Relaxed structures from a DFT study of Ru on Al's site paired with one Al vacancy in Ru2Al3 (I4/mmm)

They can include metastable forms and reference structures, such as a clean host or a free molecule. Learned potentials proposed many of the starting structures, and made any amorphous part.

A periodic cell (Al73Ru51), relaxed in r2SCAN:
124
Lattice="-7.6927 -7.6927 -7.143 -7.6927 7.6927 -7.143 7.6927 -7.6927 -7.143" pbc="T T T"
Ru -6.146 -9.229 -19.99
Ru -6.146 -6.155 -19.99
Ru -9.21 -6.163 -19.894
Al -7.63 -7.692 -18.651
Ru -3.325 -9.018 -17.094
Ru -3.325 -6.366 -17.094
Al -9.209 -3.093 -17.078
Al -6.134 -3.08 -17.06
Al -3.079 -3.077 -17.052
Al -6.014 -9.135 -16.97
Al -6.014 -6.249 -16.97
Ru -7.65 -7.692 -15.771
Ru -10.758 -4.623 -15.811
Ru -7.651 -4.635 -15.813
Ru -4.582 -10.783 -15.742
Ru -4.582 -4.601 -15.742
Al -3.05 -12.324 -14.262
Al -9.222 -6.133 -14.277
Al -9.212 -3.084 -14.305
Al -6.185 -3.06 -14.263
Al -3.05 -3.06 -14.262
Al -6.175 0.001 -14.277
Al -3.066 0.001 -14.274
Al -3.049 -9.26 -14.247
Al -6.219 -6.088 -14.221
Al -3.049 -6.124 -14.247
Ru -10.779 -1.533 -12.939
Ru -1.512 -10.791 -12.761
Ru 1.555 -10.79 -12.751
Ru -4.633 -7.692 -12.792
Ru -1.534 -7.692 -12.815
Ru 1.544 -7.692 -12.772
Ru -10.765 -4.598 -12.769
Ru -4.619 -4.612 -12.778
Ru -1.512 -4.594 -12.761
Ru 1.555 -4.594 -12.751
Ru -7.718 -1.534 -12.751
Ru -4.615 -1.535 -12.768
Ru -1.518 -1.529 -12.751
Ru -7.718 1.535 -12.751
Ru -4.615 1.536 -12.768
Ru -7.736 -4.577 -12.73
Al -12.28 0.001 -11.676
Al 0.051 -12.352 -11.49
Al -3.069 -12.315 -11.507
Al -3.059 -9.243 -11.514
Al 0.009 -9.231 -11.515
Al 0.009 -6.153 -11.515
Al -6.182 -6.122 -11.498
Al -3.059 -6.141 -11.514
Al -6.155 -3.069 -11.506
Al -3.069 -3.069 -11.507
Al -12.269 -3.013 -11.54
Al 0.051 -3.032 -11.49
Al -9.364 -2.945 -11.452
Al -9.329 0.001 -11.545
Al -6.156 0.001 -11.52
Al -3.075 0.001 -11.509
Al -9.364 2.947 -11.452
Al -4.625 -7.692 -9.958
Al -1.529 -7.692 -9.942
Al 1.55 -7.692 -9.914
Al 4.606 -7.692 -9.899
Al -7.738 -4.573 -9.931
Al -4.611 -4.608 -9.94
Al -1.516 -4.599 -9.935
Al 1.559 -4.612 -9.917
Al 4.614 -4.614 -9.909
Al -7.692 -1.527 -9.925
Al -4.616 -1.532 -9.909
Al -1.52 -1.519 -9.911
Al -7.692 1.528 -9.925
Al -4.616 1.534 -9.909
Al -1.52 1.521 -9.911
Al -7.738 4.574 -9.931
Al -4.611 4.609 -9.94
Ru -3.072 -9.234 -8.711
Ru 0.008 -9.235 -8.67
Ru -3.072 -6.15 -8.711
Ru -9.236 -6.148 -8.656
Ru -6.17 -6.141 -8.704
Ru 0.008 -6.15 -8.67
Ru -6.163 -3.071 -8.663
Ru -3.066 -3.068 -8.668
Ru 0.042 -3.057 -8.67
Ru -9.266 -3.027 -8.653
Ru -9.272 0.001 -8.675
Ru -9.266 3.028 -8.653
Ru -6.163 3.073 -8.663
Ru 3.075 -9.233 -8.639
Ru 3.075 -6.151 -8.639
Ru -6.164 0.001 -8.642
Ru -3.079 0.001 -8.643
Al -4.636 -7.692 -7.238
Al -1.512 -7.692 -7.188
Al -7.698 -4.61 -7.153
Al -4.624 -4.596 -7.183
Al -1.519 -4.608 -7.162
Al -7.698 4.611 -7.153
Al -4.624 4.597 -7.183
Al 1.508 -4.631 -7.12
Al -7.669 -1.564 -7.127
Al -4.617 -1.556 -7.137
Al -1.529 -1.558 -7.134
Al 1.474 -1.603 -7.077
Al -7.669 1.565 -7.127
Al -4.617 1.557 -7.137
Ru -3.086 -6.158 -5.796
Ru -3.072 -3.094 -5.627
Ru -0.044 -3.115 -5.587
Ru 3.073 -3.08 -5.635
Ru -3.08 0.001 -5.637
Ru -0.003 0.001 -5.623
Al -4.577 -4.678 -4.397
Al 1.538 -4.622 -4.363
Al 1.511 -1.569 -4.354
Al -4.607 -1.541 -4.377
Al -1.553 -1.535 -4.366
Al -4.607 1.542 -4.377
Al -1.553 1.536 -4.366
Al -0.009 0.001 -2.789
Ru 1.523 -1.55 -1.561
Ru -1.543 -1.544 -1.513
Al -0.003 0.001 -0.019

A periodic cell (Al73Ru51), relaxed in r2SCAN:
124
Lattice="-7.6927 -7.6927 -7.143 -7.6927 7.6927 -7.143 7.6927 -7.6927 -7.143" pbc="T T T"
Ru -6.111 -9.201 -19.893
Ru -6.144 -6.164 -19.934
Al -7.691 -7.68 -18.681
Al -6.051 -9.141 -17.131
Al -3.168 -6.258 -17.131
Al -6.087 -6.222 -17.121
Al -9.219 -3.09 -17.055
Al -6.151 -3.082 -17.06
Al -3.083 -3.087 -17.061
Ru -4.586 -10.724 -15.829
Ru -7.649 -7.692 -15.82
Ru -4.617 -4.66 -15.819
Ru -10.764 -4.619 -15.795
Ru -7.677 -4.632 -15.819
Ru -4.611 -7.698 -15.63
Al -3.076 -12.292 -14.294
Al 0.006 -12.315 -14.279
Al -3.059 -9.25 -14.266
Al -0.017 -9.233 -14.295
Al -9.217 -6.158 -14.295
Al -0.016 -6.157 -14.286
Al -6.194 -6.115 -14.26
Al -3.049 -6.134 -14.272
Al -9.228 -3.081 -14.283
Al -6.151 -3.092 -14.295
Al -3.077 -3.091 -14.292
Al -12.31 0.001 -14.258
Al -6.154 -0.006 -14.286
Al -3.075 -0.003 -14.284
Al -0.003 -0.004 -14.286
Ru -1.528 -10.781 -12.792
Ru 1.537 -10.761 -12.777
Ru -1.533 -7.691 -12.783
Ru 1.538 -7.694 -12.776
Ru -10.766 -4.609 -12.774
Ru -7.704 -4.605 -12.762
Ru -4.614 -4.615 -12.771
Ru -1.53 -4.606 -12.765
Ru 1.531 -4.628 -12.78
Ru -7.699 -1.543 -12.774
Ru -4.618 -1.54 -12.774
Ru -1.534 -1.541 -12.766
Ru -10.801 1.495 -12.75
Ru -7.681 1.546 -12.781
Ru -4.615 1.539 -12.776
Ru -1.548 1.54 -12.777
Ru -4.618 -7.691 -12.745
Ru -10.799 -1.51 -12.696
Al -3.077 -12.303 -11.517
Al 0.021 -12.329 -11.518
Al -3.07 -9.239 -11.511
Al -0.006 -9.232 -11.517
Al -6.157 -6.152 -11.498
Al -3.072 -6.156 -11.503
Al -0.005 -6.162 -11.513
Al -9.248 -3.062 -11.485
Al -6.149 -3.084 -11.518
Al -3.076 -3.076 -11.512
Al 0.031 -3.056 -11.505
Al -9.173 0.037 -11.525
Al -6.149 0.007 -11.521
Al -3.078 -0.001 -11.515
Ru -10.995 -1.314 -10.231
Al -4.616 -7.693 -9.91
Al -1.537 -7.695 -9.907
Al 1.537 -7.696 -9.91
Al 4.616 -7.692 -9.911
Al -7.708 -4.601 -9.909
Al -4.613 -4.614 -9.911
Al -1.526 -4.607 -9.911
Al 1.527 -4.631 -9.9
Al 4.612 -4.635 -9.929
Al -7.674 -1.536 -9.929
Al -4.618 -1.54 -9.911
Al -1.529 -1.534 -9.918
Al -7.678 1.549 -9.9
Al -4.613 1.54 -9.91
Al -1.534 1.535 -9.917
Al -7.702 4.603 -9.91
Al -4.614 4.613 -9.907
Ru 0.003 -9.238 -8.652
Ru 3.08 -9.237 -8.657
Ru -9.233 -6.142 -8.653
Ru -6.164 -6.145 -8.666
Ru -3.074 -6.149 -8.654
Ru 3.076 -6.147 -8.652
Ru -6.167 -3.076 -8.653
Ru -3.073 -3.075 -8.654
Ru 0.028 -3.059 -8.681
Ru -9.311 -2.997 -8.746
Ru -9.278 -0.03 -8.685
Ru -6.162 0 -8.652
Ru -3.072 -0.004 -8.658
Ru -9.25 3.049 -8.681
Ru -3.071 -9.238 -8.64
Ru 0.002 -6.154 -8.647
Ru -6.155 3.074 -8.646
Al -1.536 -7.687 -7.146
Al -4.613 -4.613 -7.143
Al -1.556 -4.633 -7.128
Al 1.541 -4.6 -7.144
Al 1.518 -1.567 -7.129
Al -4.613 -1.541 -7.141
Al -1.526 -1.539 -7.149
Al -4.611 1.538 -7.143
Al -7.676 4.633 -7.127
Al -4.622 4.613 -7.146
Ru -3.076 -3.082 -5.624
Ru -0.01 -3.086 -5.623
Ru 3.074 -3.083 -5.64
Ru -3.076 0.002 -5.632
Ru -0.001 -0.003 -5.628
Al -4.629 -4.618 -4.395
Al -1.56 -4.647 -4.362
Al 1.546 -4.611 -4.37
Al -4.615 -1.539 -4.372
Al -1.54 -1.54 -4.369
Al 1.539 -1.545 -4.361
Al -4.623 1.533 -4.378
Al -1.533 1.533 -4.375
Al -4.652 4.556 -4.382
Al -0.002 -0.003 -2.768
Ru -1.541 -1.544 -1.511
Ru 1.533 -1.542 -1.511

A periodic cell (Al73Ru51), relaxed in r2SCAN:
124
Lattice="-7.6927 -7.6927 -7.143 -7.6927 7.6927 -7.143 7.6927 -7.6927 -7.143" pbc="T T T"
Ru -6.13 -9.214 -19.904
Ru -6.123 -6.159 -19.9
Al -7.68 -7.691 -18.657
Al -3.077 -12.295 -17.053
Al -6.094 -9.2 -17.073
Al -6.152 -6.151 -17.051
Al -9.227 -3.083 -17.07
Al -6.118 -3.115 -17.063
Al -3.077 -3.102 -17.027
Ru -4.607 -10.769 -15.764
Ru -7.674 -7.694 -15.8
Ru -4.555 -7.649 -15.802
Ru -4.599 -4.67 -15.79
Ru -7.696 -4.619 -15.802
Al -6.146 -9.214 -14.28
Al -0.008 -9.214 -14.279
Al -9.228 -6.155 -14.288
Al -6.179 -6.138 -14.26
Al -3.078 -6.133 -14.272
Al 0.025 -6.138 -14.259
Al -12.312 -3.071 -14.306
Al -9.228 -3.072 -14.306
Al -6.141 -3.098 -14.297
Al -3.077 -3.085 -14.281
Al -15.37 0.001 -14.283
Al -6.17 0.001 -14.283
Al -3.077 -0.001 -14.284
Al -3.077 -9.233 -14.236
Ru -10.77 -1.517 -12.874
Ru -1.528 -10.778 -12.779
Ru -4.627 -7.69 -12.774
Ru -1.528 -7.69 -12.774
Ru 1.549 -7.699 -12.772
Ru -10.77 -4.612 -12.786
Ru -7.708 -4.601 -12.765
Ru -4.626 -4.604 -12.754
Ru -1.529 -4.604 -12.754
Ru 1.554 -4.601 -12.765
Ru -7.718 -1.521 -12.761
Ru -4.626 -1.537 -12.772
Ru -1.529 -1.537 -12.772
Ru -7.724 1.534 -12.757
Ru -4.622 1.531 -12.769
Ru -1.533 1.531 -12.769
Ru 1.56 -10.789 -12.749
Al 0.006 -12.314 -11.511
Al -3.077 -9.236 -11.506
Al 0.014 -9.246 -11.511
Al -6.166 -6.152 -11.51
Al -3.077 -6.153 -11.501
Al 0.012 -6.152 -11.51
Al -6.177 -3.059 -11.511
Al -3.077 -3.066 -11.512
Al 0.022 -3.059 -11.511
Al -12.266 -3.044 -11.537
Al -9.274 -3.045 -11.538
Al -6.167 0.001 -11.514
Al -3.077 -0.006 -11.516
Al -12.183 0.076 -11.507
Al -9.356 0.077 -11.507
Al -12.216 2.982 -11.465
Al -9.324 2.982 -11.465
Ru -10.768 -1.484 -9.999
Al -4.628 -7.696 -9.941
Al -1.527 -7.696 -9.941
Al 1.547 -7.696 -9.917
Al 4.615 -7.69 -9.907
Al -7.704 -4.609 -9.919
Al -4.627 -4.604 -9.934
Al -1.528 -4.604 -9.934
Al 1.55 -4.609 -9.919
Al -7.754 -1.507 -9.93
Al -4.624 -1.535 -9.912
Al -1.531 -1.535 -9.911
Al -7.695 1.542 -9.909
Al -4.618 1.533 -9.915
Al -1.537 1.533 -9.915
Al -7.73 4.578 -9.92
Al -4.62 4.61 -9.927
Ru -3.077 -9.233 -8.691
Ru 0.017 -9.243 -8.67
Ru 3.081 -9.234 -8.654
Ru -6.161 -6.151 -8.669
Ru 0.007 -6.151 -8.669
Ru -9.231 -6.145 -8.651
Ru -3.077 -6.148 -8.712
Ru 3.077 -6.145 -8.651
Ru -6.183 -3.063 -8.666
Ru -3.077 -3.071 -8.664
Ru 0.028 -3.063 -8.666
Ru -9.292 0.045 -8.658
Ru -6.173 -0.001 -8.657
Ru -3.077 -0.006 -8.653
Ru -6.151 3.074 -8.659
Ru -3.077 3.07 -8.661
Ru -9.239 -3.077 -8.62
Ru -9.248 3.022 -8.647
Al -4.652 -7.713 -7.185
Al -1.503 -7.713 -7.185
Al -4.653 -4.584 -7.164
Al -1.502 -4.584 -7.164
Al -7.706 4.595 -7.154
Al -7.67 -4.628 -7.125
Al 1.516 -4.628 -7.125
Al 4.615 -4.631 -7.122
Al -4.619 -1.552 -7.137
Al -1.536 -1.552 -7.137
Al -4.62 1.537 -7.145
Ru -3.077 -6.148 -5.844
Ru -3.077 -3.109 -5.618
Ru -0.022 -3.096 -5.606
Ru 3.067 -3.085 -5.636
Ru -3.077 -0.004 -5.627
Ru -0.011 -0.006 -5.629
Al 1.533 -4.621 -4.368
Al 4.615 -4.617 -4.37
Al 1.524 -1.553 -4.368
Al -4.604 -1.55 -4.365
Al -1.551 -1.55 -4.365
Al -4.612 1.54 -4.374
Al -1.542 1.54 -4.374
Al -0.009 -0.003 -2.774
Ru 1.521 -1.55 -1.527
Ru -1.543 -1.541 -1.511

A periodic cell (Al73Ru51), relaxed in r2SCAN:
124
Lattice="-7.6927 -7.6927 -7.143 -7.6927 7.6927 -7.143 7.6927 -7.6927 -7.143" pbc="T T T"
Ru -9.207 -6.154 -19.894
Al -7.608 -7.663 -18.673
Al -7.552 -4.758 -18.579
Ru -3.386 -8.924 -17.058
Ru -5.848 -6.462 -17.058
Al -9.184 -3.125 -17.08
Al -6.141 -3.069 -17.06
Al -3.1 -3.088 -17.057
Al -6.01 -9.085 -16.95
Al -3.224 -6.3 -16.95
Ru -7.638 -4.671 -15.821
Ru -4.586 -10.773 -15.747
Ru -7.697 -7.662 -15.747
Ru -4.648 -4.612 -15.748
Al -3.053 -12.319 -14.267
Al 0.01 -9.256 -14.267
Al -9.243 -6.129 -14.267
Al 0.015 -6.126 -14.268
Al -9.223 -3.086 -14.301
Al -6.18 -3.066 -14.267
Al -3.05 -3.061 -14.268
Al -6.175 -0.001 -14.277
Al -3.058 0.001 -14.277
Al -3.034 -9.275 -14.228
Al -6.199 -6.11 -14.228
Al -3.018 -6.094 -14.212
Ru -10.787 -1.522 -12.927
Ru 1.538 -10.795 -12.751
Ru -4.617 -7.692 -12.78
Ru -1.536 -7.69 -12.776
Ru 1.541 -7.694 -12.771
Ru -10.771 -4.59 -12.751
Ru -4.614 -4.612 -12.776
Ru 1.552 -4.587 -12.753
Ru -7.719 -1.538 -12.751
Ru -4.618 -1.535 -12.771
Ru -1.511 -1.524 -12.753
Ru -7.722 1.525 -12.753
Ru -4.615 1.535 -12.771
Ru -1.497 -10.813 -12.744
Ru -7.737 -4.572 -12.744
Ru -1.512 -4.588 -12.745
Al -12.31 0 -11.702
Al -3.047 -9.262 -11.501
Al 0.005 -9.233 -11.51
Al -6.186 -6.123 -11.501
Al -3.056 -6.132 -11.498
Al 0.016 -6.149 -11.507
Al -6.157 -3.07 -11.51
Al -3.073 -3.06 -11.507
Al -12.279 -2.991 -11.531
Al 0.061 -3.015 -11.49
Al -9.318 -0.03 -11.53
Al -6.157 0.004 -11.518
Al -3.076 -0.004 -11.518
Al -9.374 -2.935 -11.436
Al -4.617 -7.692 -9.964
Al -1.527 -7.693 -9.942
Al 1.546 -7.695 -9.908
Al 4.606 -7.69 -9.908
Al -7.742 -4.567 -9.937
Al -4.617 -4.603 -9.942
Al -1.51 -4.586 -9.932
Al 1.56 -4.604 -9.914
Al 4.601 -4.623 -9.917
Al -7.686 -1.525 -9.917
Al -4.619 -1.53 -9.908
Al -1.528 -1.516 -9.914
Al -7.705 1.516 -9.914
Al -4.614 1.53 -9.908
Al -1.547 1.525 -9.917
Al -7.723 4.586 -9.933
Al -4.616 4.603 -9.942
Ru -3.066 -9.243 -8.723
Ru 0.006 -9.24 -8.662
Ru -6.167 -6.142 -8.722
Ru -3.07 -6.146 -8.715
Ru 0.005 -6.145 -8.668
Ru -6.165 -3.07 -8.662
Ru -3.069 -3.071 -8.668
Ru -9.288 -3.022 -8.678
Ru 0.046 -3.03 -8.675
Ru -9.279 3.03 -8.675
Ru -6.164 3.071 -8.668
Ru -3.069 3.07 -8.662
Ru 3.081 -9.231 -8.639
Ru 3.071 -6.154 -8.639
Ru -9.229 -0.031 -8.604
Ru -6.155 0.005 -8.639
Ru -3.078 -0.005 -8.639
Al -4.617 -7.692 -7.255
Al -1.516 -7.692 -7.184
Al -7.703 -4.606 -7.158
Al -4.616 -4.592 -7.184
Al -1.523 -4.599 -7.163
Al -7.71 4.599 -7.163
Al -4.617 4.593 -7.184
Al 1.509 -4.632 -7.124
Al -4.617 -1.558 -7.133
Al -1.556 -1.566 -7.124
Al 1.477 -1.598 -7.069
Al -4.616 1.558 -7.134
Ru -6.139 -6.17 -5.784
Ru -3.076 -6.152 -5.751
Ru -6.157 6.153 -5.751
Ru -3.092 -3.105 -5.61
Ru -0.029 -3.105 -5.602
Ru 3.073 -3.081 -5.633
Ru -3.082 0.002 -5.628
Ru -0.005 -0.002 -5.633
Al -4.647 -4.702 -4.387
Al 1.532 -4.633 -4.363
Al 4.616 -4.622 -4.367
Al 1.515 -1.561 -4.354
Al -4.613 -1.541 -4.375
Al -1.557 -1.544 -4.363
Al -4.621 1.541 -4.375
Al -1.546 1.54 -4.367
Al -1.601 -4.677 -4.347
Al -0.013 0 -2.799
Ru 1.529 -1.547 -1.573
Ru -1.546 -1.547 -1.525
Ru -1.547 1.548 -1.519
Al -0.024 0 -0.041

A periodic cell (Al73Ru51), relaxed in r2SCAN:
124
Lattice="-7.6927 -7.6927 -7.143 -7.6927 7.6927 -7.143 7.6927 -7.6927 -7.143" pbc="T T T"
Ru -6.148 -9.211 -19.93
Ru -9.2 -6.159 -19.903
Al -7.588 -7.604 -18.613
Al -7.592 -4.717 -18.604
Al -4.705 -4.721 -18.612
Ru -3.223 -9.085 -17.193
Al -3.082 -12.299 -17.061
Al -9.192 -3.117 -17.076
Al -3.116 -3.124 -17.061
Al -6.103 -9.224 -17.034
Al -9.213 -6.161 -17.037
Al -3.085 -6.206 -17.034
Al -6.148 -3.096 -17.038
Ru -4.6 -10.772 -15.753
Ru -7.621 -7.659 -15.804
Ru -4.65 -4.688 -15.804
Ru -7.669 -4.64 -15.79
Ru -4.653 -7.656 -15.678
Al -3.056 -12.317 -14.264
Al -0.038 -12.271 -14.307
Al 0.009 -9.253 -14.264
Al -6.197 -6.112 -14.253
Al 0.013 -6.14 -14.268
Al -9.211 -3.098 -14.318
Al -6.153 -3.079 -14.28
Al -3.098 -3.105 -14.3
Al -0.003 -3.071 -14.287
Al -3.062 0 -14.279
Al -0.03 -0.03 -14.309
Al -3.081 -9.228 -14.244
Al -3.059 -6.134 -14.247
Ru -10.788 -1.521 -12.883
Ru -1.514 -10.795 -12.757
Ru 1.543 -10.802 -12.76
Ru -4.615 -7.694 -12.758
Ru -1.523 -7.691 -12.773
Ru 1.546 -7.696 -12.768
Ru -10.769 -4.609 -12.784
Ru -4.611 -4.602 -12.754
Ru -1.53 -4.601 -12.767
Ru 1.55 -4.6 -12.765
Ru -7.7 -1.54 -12.784
Ru -4.61 -1.536 -12.774
Ru -10.791 1.532 -12.787
Ru -7.709 1.527 -12.765
Ru -4.613 1.53 -12.768
Ru -7.718 -4.591 -12.739
Ru -1.513 -1.522 -12.75
Al -12.389 0.08 -11.553
Al -3.06 -9.249 -11.497
Al 0.009 -9.241 -11.506
Al -3.069 -6.155 -11.505
Al -6.161 -6.148 -11.492
Al 0.008 -6.149 -11.511
Al -6.154 -3.067 -11.51
Al -3.058 -3.053 -11.51
Al 0.017 -3.063 -11.507
Al -12.272 -3.044 -11.546
Al -9.301 -3.008 -11.512
Al -9.265 -0.037 -11.546
Al -6.157 -0.004 -11.521
Al -3.065 0.002 -11.511
Al -4.614 -7.695 -9.949
Al -1.527 -7.691 -9.932
Al 1.545 -7.693 -9.915
Al 4.608 -7.693 -9.912
Al -7.718 -4.59 -9.939
Al -4.606 -4.602 -9.935
Al -1.531 -4.609 -9.92
Al 1.55 -4.611 -9.914
Al -7.703 -1.534 -9.918
Al -4.616 -1.532 -9.912
Al -1.492 -1.5 -9.918
Al -7.698 1.527 -9.914
Al -4.616 1.532 -9.915
Al -7.7 4.607 -9.92
Al -4.618 4.603 -9.932
Ru -3.065 -9.244 -8.699
Ru 0.009 -9.23 -8.664
Ru 3.08 -9.237 -8.655
Ru -9.237 -6.147 -8.665
Ru -6.164 -6.145 -8.72
Ru -3.072 -6.148 -8.674
Ru 0.007 -6.149 -8.659
Ru -6.162 -3.072 -8.665
Ru -3.061 -3.059 -8.665
Ru 0.02 -3.075 -8.661
Ru -9.278 -3.031 -8.674
Ru -3.072 -0.003 -8.655
Ru -9.234 3.056 -8.661
Ru -6.16 3.07 -8.659
Ru -3.078 3.068 -8.664
Ru 3.077 -6.147 -8.649
Ru -9.229 -0.016 -8.609
Ru -6.162 -0.001 -8.649
Al -4.601 -7.708 -7.208
Al -1.537 -7.689 -7.171
Al -4.587 -4.586 -7.166
Al -1.511 -1.518 -7.157
Al -4.62 4.614 -7.171
Al 1.536 -7.693 -7.144
Al -1.545 -4.614 -7.144
Al 1.524 -4.629 -7.125
Al -4.616 -1.554 -7.136
Al 1.517 -1.557 -7.104
Al -4.615 1.541 -7.144
Al -1.537 1.536 -7.137
Ru -6.155 -6.154 -5.838
Ru -3.094 -3.103 -5.607
Ru -0.015 -3.086 -5.624
Ru 3.075 -3.093 -5.63
Ru -3.081 -0.006 -5.631
Ru -0.014 -0.006 -5.611
Al -1.553 -4.633 -4.364
Al 1.533 -4.624 -4.368
Al 4.625 -4.626 -4.363
Al -4.618 -1.551 -4.368
Al -1.563 -1.558 -4.367
Al 1.539 -1.547 -4.362
Al -4.612 1.541 -4.378
Al -1.55 1.538 -4.367
Al -0.014 -0.011 -2.792
Ru -1.557 -1.555 -1.522
Ru 1.531 -1.544 -1.531

A periodic cell (Al73Ru51), relaxed in r2SCAN:
124
Lattice="-7.6927 -7.6927 -7.143 -7.6927 7.6927 -7.143 7.6927 -7.6927 -7.143" pbc="T T T"
Ru -6.139 -9.214 -19.894
Ru -9.229 -6.149 -19.92
Ru -6.134 -6.149 -19.913
Al -7.693 -7.684 -18.665
Al -6.139 -9.204 -17.084
Al -6.169 -6.141 -17.054
Al -9.228 -3.083 -17.062
Al -6.115 -3.117 -17.062
Al -3.077 -9.209 -17.034
Al -3.077 -3.091 -17.035
Ru -4.615 -10.769 -15.806
Ru -4.628 -7.674 -15.795
Ru -4.59 -4.663 -15.8
Ru -7.699 -4.614 -15.795
Al -3.077 -12.295 -14.288
Al -6.14 -9.223 -14.294
Ru -3.077 -9.186 -14.316
Al -0.015 -9.223 -14.294
Al -6.168 -6.152 -14.282
Al -3.078 -6.185 -14.316
Al -12.303 -3.056 -14.281
Al -9.238 -3.056 -14.281
Al -6.13 -3.095 -14.302
Al -3.077 -3.076 -14.285
Al -0.025 -3.095 -14.302
Al -15.376 -0.001 -14.284
Al -12.34 -0.033 -14.3
Al -9.2 -0.033 -14.3
Al -6.164 -0.001 -14.284
Ru -1.535 -10.77 -12.777
Ru -4.626 -7.694 -12.757
Ru -1.529 -7.694 -12.757
Ru 1.537 -7.698 -12.772
Ru -10.77 -4.609 -12.773
Ru -7.698 -4.611 -12.784
Ru -4.621 -4.621 -12.762
Ru -1.533 -4.621 -12.762
Ru 1.543 -4.611 -12.784
Ru -7.709 -1.521 -12.751
Ru -4.62 -1.537 -12.779
Ru -1.535 -1.536 -12.779
Ru -7.714 1.543 -12.77
Ru -4.619 1.544 -12.777
Ru 1.554 -10.79 -12.749
Ru -10.77 -1.503 -12.744
Al 0.006 -12.316 -11.513
Al -3.078 -9.237 -11.532
Al 0.022 -9.249 -11.504
Al -6.173 -6.143 -11.508
Al -3.077 -6.147 -11.498
Al 0.018 -6.143 -11.508
Al -12.307 -3.074 -11.511
Al -9.233 -3.075 -11.511
Al -6.163 -3.069 -11.523
Al -3.077 -3.073 -11.519
Al 0.008 -3.069 -11.524
Al -6.154 0.009 -11.522
Al -3.078 0 -11.522
Al -12.229 0.108 -11.454
Al -9.312 0.108 -11.454
Al -12.213 2.982 -11.467
Al -9.327 2.982 -11.467
Al -4.631 -7.693 -9.934
Al -1.524 -7.693 -9.934
Al 1.544 -7.691 -9.914
Al 4.615 -7.691 -9.915
Al -7.692 -4.62 -9.925
Al -4.623 -4.608 -9.928
Al -1.532 -4.608 -9.928
Al 1.537 -4.62 -9.925
Al 4.615 -4.622 -9.924
Al -7.708 -1.511 -9.941
Al -4.618 -1.536 -9.918
Al -1.537 -1.536 -9.919
Al -4.617 1.536 -9.911
Al -1.538 1.536 -9.911
Al -7.678 1.552 -9.911
Al -7.732 4.575 -9.919
Al -4.619 4.61 -9.919
Ru -3.077 -9.23 -8.67
Ru 0.012 -9.243 -8.669
Ru 3.077 -9.229 -8.66
Ru -6.16 -6.151 -8.659
Ru -3.077 -6.155 -8.707
Ru 0.005 -6.151 -8.659
Ru -9.231 -6.147 -8.657
Ru 3.077 -6.147 -8.657
Ru -9.233 -3.076 -8.663
Ru -6.17 -3.07 -8.67
Ru -3.077 -3.075 -8.666
Ru 0.015 -3.069 -8.67
Ru -9.22 0.019 -8.652
Ru -6.154 0 -8.662
Ru -3.077 -0.001 -8.656
Ru -0.001 0.001 -8.662
Ru -9.258 3.029 -8.657
Ru -6.148 3.079 -8.652
Ru -3.078 3.079 -8.656
Al -4.643 -4.58 -7.159
Al -1.511 -4.58 -7.158
Al 4.615 -7.692 -7.147
Al -7.682 -4.613 -7.141
Al 1.528 -4.613 -7.141
Al -4.617 -1.552 -7.14
Al -1.538 -1.552 -7.14
Al -7.68 1.541 -7.139
Al -4.614 1.531 -7.145
Al -1.541 1.531 -7.145
Ru -3.077 -6.157 -5.829
Ru -3.077 -3.104 -5.618
Ru -0.016 -3.097 -5.606
Ru 3.073 -3.077 -5.634
Ru -3.077 -0.005 -5.631
Ru 0.001 -0.005 -5.629
Al 1.532 -4.623 -4.37
Al 4.615 -4.621 -4.371
Al 1.516 -1.556 -4.361
Al -4.61 -1.546 -4.369
Al -1.545 -1.546 -4.369
Al -4.617 1.536 -4.382
Al -1.538 1.536 -4.382
Al -0.006 0.002 -2.771
Ru 1.526 -1.551 -1.526
Ru -1.54 -1.536 -1.517
